Relaxed structures: Im-3m W(110) on Pnma BaCu2Se2(001)

11 cells of W(110) on 2 of BaCu2Se2(001), with [1-15] along [010]; the film is strained by +4.5% and −2.1% in the plane and −0.8% along its normal. The learned potential PET-MAD placed the film on the substrate, for up to three pairs of terminations. DFT then relaxed up to 6 Å on each side of the interface, with the rest of the substrate held and the rest of the film rigid, and the same atoms of each slab alone.

The interface (Ba20Cu40Se40W66), relaxed in r2SCAN+rVV10:
166
Lattice="8.3507 0 0 0 9.5107 0 0 0 51.84" pbc="T T F"
Se 3.129 9.407 6.686
Se 7.304 9.407 6.686
Ba 1.041 2.258 6.912
Ba 5.216 2.258 6.912
Ba 1.041 7.338 8.182
Ba 5.216 7.338 8.182
Se 3.132 4.642 8.268
Se 7.308 4.642 8.268
Cu 3.133 0.481 9.02
Cu 7.309 0.481 9.02
Cu 1.044 4.056 9.677
Cu 5.219 4.056 9.677
Se 1.045 1.542 9.837
Se 5.22 1.542 9.837
Cu 3.132 5.466 10.622
Cu 7.308 5.466 10.622
Se 3.132 7.985 10.577
Se 7.307 7.985 10.577
Cu 1.047 8.923 11.416
Cu 5.222 8.923 11.416
Se 1.044 4.961 11.997
Se 5.219 4.961 11.997
Ba 3.131 2.296 12.082
Ba 7.307 2.296 12.082
Ba 3.131 7.051 13.645
Ba 7.307 7.051 13.645
Se 1.044 0.206 13.729
Se 5.219 0.206 13.729
Cu 1.044 4.232 14.354
Cu 5.219 4.232 14.354
Cu 3.131 0.739 15.085
Cu 7.307 0.739 15.085
Se 3.131 3.241 15.131
Se 7.307 3.241 15.131
Se 1.044 6.269 15.972
Se 5.219 6.269 15.972
Cu 1.044 8.771 16.017
Cu 5.219 8.771 16.017
Cu 3.131 5.279 16.748
Cu 7.307 5.279 16.748
Se 3.131 9.305 17.373
Se 7.307 9.305 17.373
Ba 1.044 2.459 17.458
Ba 5.219 2.459 17.458
Ba 1.044 7.215 19.021
Ba 5.219 7.215 19.021
Se 3.131 4.549 19.105
Se 7.307 4.549 19.105
Cu 3.131 0.523 19.73
Cu 7.307 0.523 19.73
Se 1.044 1.514 20.507
Se 5.219 1.514 20.507
Cu 1.044 4.016 20.461
Cu 5.219 4.016 20.461
Se 3.131 7.997 21.347
Se 7.307 7.997 21.347
Cu 3.131 5.495 21.393
Cu 7.307 5.495 21.393
Cu 1.044 8.987 22.124
Cu 5.219 8.987 22.124
Se 1.044 4.961 22.749
Se 5.219 4.961 22.749
Ba 3.131 2.296 22.833
Ba 7.307 2.296 22.833
Ba 3.131 7.051 24.396
Ba 7.307 7.051 24.396
Se 1.044 0.206 24.481
Se 5.219 0.206 24.481
Cu 1.044 4.232 25.106
Cu 5.219 4.232 25.106
Cu 3.131 0.739 25.837
Cu 7.307 0.739 25.837
Se 3.131 3.241 25.882
Se 7.307 3.241 25.882
Se 1.044 6.269 26.723
Se 5.219 6.269 26.723
Cu 1.044 8.771 26.769
Cu 5.219 8.771 26.769
Cu 3.131 5.279 27.5
Cu 7.307 5.279 27.5
Se 7.277 9.291 28.006
Se 3.077 9.367 28.19
Ba 1.041 2.644 28.284
Ba 5.199 2.461 28.371
Ba 1.149 6.947 29.668
Se 7.208 4.473 29.795
Ba 5.451 7.297 29.873
Se 3.314 4.682 29.959
Cu 7.904 0.318 30.157
Cu 2.009 0.403 30.363
Se 3.251 8.54 31.951
Se 1.247 2.226 32.141
Cu 1.95 4.457 32.14
Cu 5.206 4.559 32.073
Cu 3.412 6.235 32.093
Cu 6.698 0.714 32.227
Se 4.709 2.04 32.151
Cu 7.604 3.866 32.154
Cu 0.509 9.116 32.184
Se 7.878 6.802 32.276
W 2.937 2.267 34.132
W 1.362 6.506 34.134
W 8.288 1.355 34.221
W 5.95 3.083 34.217
W 6.645 5.637 34.163
W 4.402 7.425 34.234
W 7.402 8.351 34.242
W 5.187 0.451 34.289
W 0.673 3.943 34.311
W 3.652 4.858 34.255
W 2.181 9.141 34.268
W 3.656 0.084 36.414
W 6.687 0.932 36.411
W 1.394 1.786 36.416
W 4.429 2.667 36.414
W 7.454 3.531 36.412
W 2.157 4.382 36.417
W 5.191 5.248 36.409
W 8.223 6.125 36.365
W 2.908 6.982 36.397
W 5.939 7.834 36.412
W 0.614 8.711 36.388
W 5.183 0.5 38.623
W 8.225 1.364 38.623
W 2.911 2.23 38.62
W 5.943 3.097 38.624
W 0.626 3.961 38.62
W 3.665 4.829 38.63
W 6.699 5.685 38.62
W 1.379 6.552 38.604
W 4.415 7.422 38.615
W 7.458 8.278 38.619
W 2.143 9.145 38.631
W 3.663 0.069 40.838
W 6.7 0.933 40.838
W 1.386 1.798 40.838
W 4.422 2.663 40.838
W 7.459 3.527 40.838
W 2.145 4.392 40.838
W 5.181 5.256 40.838
W 8.218 6.121 40.838
W 2.904 6.986 40.838
W 5.941 7.85 40.838
W 0.627 8.715 40.838
W 5.185 0.5 43.053
W 8.222 1.365 43.053
W 2.908 2.229 43.053
W 5.944 3.094 43.053
W 0.63 3.958 43.053
W 3.667 4.823 43.053
W 6.704 5.688 43.053
W 1.389 6.552 43.053
W 4.426 7.417 43.053
W 7.463 8.282 43.053
W 2.149 9.146 43.053
W 3.672 0.066 45.178
W 6.709 0.931 45.178
W 1.395 1.796 45.178
W 4.431 2.66 45.178
W 7.468 3.525 45.178
W 2.154 4.389 45.178
W 5.19 5.254 45.178
W 8.227 6.119 45.178
W 2.913 6.983 45.178
W 5.949 7.848 45.178
W 0.635 8.712 45.178

The strained slab of Im-3m W(110) alone (W66), relaxed in r2SCAN+rVV10:
66
Lattice="8.3507 0 0 0 9.5107 0 0 0 24" pbc="T T F"
W 5.166 0.502 6.542
W 8.203 1.367 6.542
W 2.888 2.231 6.542
W 5.925 3.096 6.542
W 0.611 3.96 6.542
W 3.647 4.825 6.542
W 6.684 5.69 6.542
W 1.37 6.554 6.542
W 4.407 7.419 6.542
W 7.443 8.283 6.542
W 2.129 9.148 6.542
W 3.647 0.069 8.668
W 6.684 0.934 8.668
W 1.37 1.798 8.668
W 4.407 2.663 8.668
W 7.443 3.527 8.668
W 2.129 4.392 8.668
W 5.166 5.257 8.668
W 8.202 6.121 8.668
W 2.888 6.986 8.668
W 5.925 7.85 8.668
W 0.611 8.715 8.668
W 5.166 0.501 10.9
W 8.202 1.366 10.9
W 2.888 2.231 10.9
W 5.925 3.095 10.9
W 0.611 3.96 10.9
W 3.647 4.824 10.9
W 6.684 5.689 10.9
W 1.37 6.554 10.9
W 4.407 7.418 10.9
W 7.443 8.283 10.9
W 2.129 9.147 10.9
W 3.647 0.07 13.11
W 6.683 0.934 13.11
W 1.369 1.799 13.11
W 4.406 2.663 13.11
W 7.442 3.528 13.11
W 2.128 4.393 13.11
W 5.165 5.257 13.11
W 8.202 6.122 13.11
W 2.888 6.986 13.11
W 5.924 7.851 13.11
W 0.61 8.716 13.11
W 5.169 0.501 15.324
W 8.205 1.365 15.324
W 2.891 2.23 15.324
W 5.928 3.095 15.324
W 0.614 3.959 15.324
W 3.65 4.824 15.324
W 6.687 5.688 15.324
W 1.373 6.553 15.324
W 4.41 7.418 15.324
W 7.446 8.282 15.324
W 2.132 9.147 15.324
W 3.655 0.067 17.45
W 6.692 0.932 17.45
W 1.378 1.796 17.45
W 4.415 2.661 17.45
W 7.451 3.526 17.45
W 2.137 4.39 17.45
W 5.174 5.255 17.45
W 8.21 6.119 17.45
W 2.896 6.984 17.45
W 5.933 7.848 17.45
W 0.619 8.713 17.45

The interface (Ba20Cu40Se40W66), relaxed in r2SCAN+rVV10:
166
Lattice="8.3507 0 0 0 9.5107 0 0 0 53.76" pbc="T T F"
Se 1.049 6.055 7.432
Se 5.224 6.055 7.432
Cu 1.041 8.428 7.925
Cu 5.216 8.428 7.925
Cu 3.136 5.602 8.398
Cu 7.311 5.602 8.398
Se 3.13 9.509 8.681
Se 7.306 9.509 8.681
Ba 1.042 2.58 8.933
Ba 5.218 2.58 8.933
Se 3.135 4.534 10.624
Se 7.31 4.534 10.624
Ba 1.044 7.178 10.606
Ba 5.22 7.178 10.606
Cu 3.132 0.508 11.072
Cu 7.307 0.508 11.072
Se 1.044 1.477 11.949
Se 5.219 1.477 11.949
Cu 1.047 3.968 11.959
Cu 5.222 3.968 11.959
Se 3.131 7.997 12.827
Se 7.307 7.997 12.827
Cu 3.131 5.495 12.872
Cu 7.307 5.495 12.872
Cu 1.044 8.987 13.604
Cu 5.219 8.987 13.604
Se 1.044 4.961 14.228
Se 5.219 4.961 14.228
Ba 3.131 2.296 14.313
Ba 7.307 2.296 14.313
Ba 3.131 7.051 15.876
Ba 7.307 7.051 15.876
Se 1.044 0.206 15.96
Se 5.219 0.206 15.96
Cu 1.044 4.232 16.585
Cu 5.219 4.232 16.585
Cu 3.131 0.739 17.316
Cu 7.307 0.739 17.316
Se 3.131 3.241 17.362
Se 7.307 3.241 17.362
Se 1.044 6.269 18.203
Se 5.219 6.269 18.203
Cu 1.044 8.771 18.248
Cu 5.219 8.771 18.248
Cu 3.131 5.279 18.98
Cu 7.307 5.279 18.98
Se 3.131 9.305 19.604
Se 7.307 9.305 19.604
Ba 1.044 2.459 19.689
Ba 5.219 2.459 19.689
Se 3.131 4.549 21.336
Se 7.307 4.549 21.336
Ba 1.044 7.215 21.252
Ba 5.219 7.215 21.252
Cu 3.131 0.523 21.961
Cu 7.307 0.523 21.961
Se 1.044 1.514 22.738
Se 5.219 1.514 22.738
Cu 1.044 4.016 22.692
Cu 5.219 4.016 22.692
Cu 3.131 5.495 23.624
Cu 7.307 5.495 23.624
Se 3.131 7.997 23.578
Se 7.307 7.997 23.578
Cu 1.044 8.987 24.355
Cu 5.219 8.987 24.355
Se 1.044 4.961 24.98
Se 5.219 4.961 24.98
Ba 3.131 2.296 25.064
Ba 7.307 2.296 25.064
Ba 3.131 7.051 26.628
Ba 7.307 7.051 26.628
Se 1.044 0.206 26.712
Se 5.219 0.206 26.712
Cu 1.044 4.232 27.337
Cu 5.219 4.232 27.337
Cu 3.131 0.739 28.068
Cu 7.307 0.739 28.068
Se 3.131 3.241 28.113
Se 7.307 3.241 28.113
Se 1.078 6.293 28.949
Se 5.203 6.306 28.922
Cu 1.026 8.813 29.028
Cu 5.255 8.817 29.038
Cu 7.309 5.333 29.603
Cu 3.153 5.275 29.795
Ba 1.058 2.52 30.397
Ba 5.205 2.503 30.409
Se 3.152 9.331 30.425
Se 7.332 9.385 30.451
Se 7.268 4.578 31.874
Ba 5.244 7.193 31.992
Ba 1.079 7.255 32.015
Se 3.151 4.566 32.111
Cu 3.166 9.495 33.034
Se 5.23 1.26 33.376
Se 1.335 1.577 33.413
Cu 0.711 4.439 33.401
Cu 5.432 4.383 33.442
Cu 7.311 9.338 33.376
W 3.332 1.253 35.333
W 6.388 2.183 35.434
W 7.164 4.739 35.357
W 1.876 5.601 35.436
W 4.846 6.459 35.441
W 7.92 7.367 35.376
W 2.627 8.138 35.384
W 5.643 8.984 35.35
W 0.346 0.388 35.465
W 1.1 3.012 35.501
W 4.056 3.867 35.464
W 6.398 6.884 37.547
W 1.847 0.818 37.6
W 4.889 1.695 37.555
W 7.915 2.57 37.602
W 2.607 3.412 37.617
W 5.637 4.29 37.572
W 0.325 5.161 37.576
W 3.361 6.033 37.596
W 1.073 7.742 37.575
W 4.107 8.627 37.566
W 7.14 9.469 37.577
W 0.319 0.395 39.803
W 3.365 1.258 39.803
W 6.395 2.129 39.803
W 1.081 2.989 39.809
W 4.13 3.854 39.807
W 7.156 4.727 39.797
W 1.84 5.585 39.804
W 4.88 6.45 39.794
W 7.91 7.316 39.792
W 2.595 8.177 39.801
W 5.632 9.043 39.79
W 1.841 0.829 42.017
W 4.877 1.694 42.017
W 7.914 2.558 42.017
W 2.6 3.423 42.017
W 5.636 4.287 42.017
W 0.322 5.152 42.017
W 3.359 6.017 42.017
W 6.396 6.881 42.017
W 1.081 7.746 42.017
W 4.118 8.611 42.017
W 7.155 9.475 42.017
W 0.326 0.396 44.231
W 3.363 1.26 44.231
W 6.399 2.125 44.231
W 1.085 2.99 44.231
W 4.122 3.854 44.231
W 7.159 4.719 44.231
W 1.844 5.583 44.231
W 4.881 6.448 44.231
W 7.918 7.313 44.231
W 2.604 8.177 44.231
W 5.64 9.042 44.231
W 1.849 0.827 46.357
W 4.886 1.691 46.357
W 7.923 2.556 46.357
W 2.609 3.42 46.357
W 5.645 4.285 46.357
W 0.331 5.149 46.357
W 3.368 6.014 46.357
W 6.405 6.879 46.357
W 1.09 7.743 46.357
W 4.127 8.608 46.357
W 7.164 9.473 46.357
